Relaxed structures: P63mc CdS(11-20) on Cmc21 Ag2GeS3(100)

1 cell of CdS(11-20) on 1 of Ag2GeS3(100), with [0001] along [001]; the film is strained by −2.7% and −4.9% in the plane and +4.5% along its normal. The learned potential PET-MAD placed the film on the substrate, for up to three pairs of terminations. DFT then relaxed up to 6 Å on each side of the interface, with the rest of the substrate held and the rest of the film rigid, and the same atoms of each slab alone.

The strained slab of P63mc CdS(11-20) alone (18 Cd and 18 S atoms), relaxed in r2SCAN+rVV10:
36
Lattice="6.4303 0 0 0 6.995 0 0 0 30.72" pbc="T T F"
S 0.642 2.103 6.534
S 3.858 4.931 6.537
Cd 2.911 2.762 7.152
Cd 6.126 4.27 7.153
Cd 0.046 1.155 8.772
Cd 3.261 5.88 8.774
S 3.938 1.313 8.905
S 0.722 5.723 8.905
S 0.706 2.239 10.992
S 3.921 4.797 10.993
Cd 3.23 2.382 11.071
Cd 0.015 4.653 11.072
Cd 0.03 1.204 13.191
S 3.944 1.254 13.19
S 0.73 5.784 13.191
Cd 3.245 5.834 13.19
S 0.73 2.286 15.36
Cd 3.245 2.337 15.359
Cd 0.03 4.702 15.36
S 3.944 4.752 15.359
Cd 0.03 1.204 17.529
S 3.944 1.254 17.528
S 0.73 5.784 17.529
Cd 3.245 5.834 17.528
Cd 3.228 2.383 19.648
Cd 0.015 4.653 19.648
S 0.704 2.239 19.73
S 3.92 4.798 19.727
S 3.936 1.313 21.814
S 0.721 5.723 21.816
Cd 0.044 1.155 21.949
Cd 3.26 5.879 21.946
Cd 2.909 2.76 23.568
Cd 6.124 4.272 23.567
S 0.641 2.104 24.186
S 3.856 4.93 24.183
